Relaxed structures from a DFT study of a free-standing 1.13 nm thick (110) film of MoSi2 (I4/mmm); 5 atomic layers, with 5.6 H atoms/nm² adsorbed in an ordered layer on the top face

They can include metastable forms, forms that only their symmetry keeps from distorting, and reference structures, such as a clean host or a free molecule. Many lattices were held, and may come from another functional.

A film (1 H, 5 Mo and 10 Si atoms), relaxed in PBEsol:
16
Lattice="4.5187 0 0 2.2478 3.9199 0 0 0 24.1" pbc="T T F"
Si 2.284 1.33 7.513
Si 4.488 2.608 7.509
Mo 4.522 0.009 7.577
Si 1.116 0.655 9.735
Si 5.655 3.284 9.741
Mo 3.387 1.97 9.762
Mo 0.007 0.011 11.988
Si 2.262 1.318 12.003
Si 4.511 2.621 12.033
Mo 3.402 1.979 14.209
Si 1.134 0.665 14.301
Si 5.664 3.289 14.273
Mo 4.502 0 16.411
Si 4.492 2.611 16.437
Si 2.242 1.308 16.797
H 2.15 1.256 18.334

A film (1 H, 5 Mo and 10 Si atoms), relaxed in PBEsol:
16
Lattice="4.5187 0 0 2.2478 3.9199 0 0 0 24.1" pbc="T T F"
Si 2.343 1.212 7.481
Si 4.547 2.489 7.48
Mo 2.31 3.81 7.548
Si 1.176 0.535 9.707
Mo 3.445 1.849 9.727
Si 5.715 3.165 9.706
Mo 2.31 3.809 11.946
Si 2.322 1.198 11.98
Si 4.57 2.5 11.98
Si 1.187 0.538 14.247
Mo 3.446 1.847 14.19
Si 5.707 3.156 14.247
Mo 2.315 3.802 16.418
Si 2.353 1.205 16.508
Si 4.549 2.477 16.508
H 2.352 3.738 18.162

A film (1 H, 5 Mo and 10 Si atoms), relaxed in r2SCAN:
16
Lattice="4.5187 0 0 2.2478 3.9199 0 0 0 24.1" pbc="T T F"
Si 2.299 1.403 7.449
Si 4.505 2.681 7.449
Mo 4.537 0.082 7.507
Si 1.131 0.727 9.677
Mo 3.402 2.042 9.694
Si 5.672 3.357 9.677
Mo 4.537 0.082 11.929
Si 2.279 1.392 11.963
Si 4.525 2.692 11.963
Si 1.14 0.732 14.241
Mo 3.402 2.042 14.184
Si 5.663 3.352 14.241
Mo 4.537 0.082 16.433
Si 2.305 1.407 16.498
Si 4.499 2.678 16.498
H 4.537 0.082 18.179
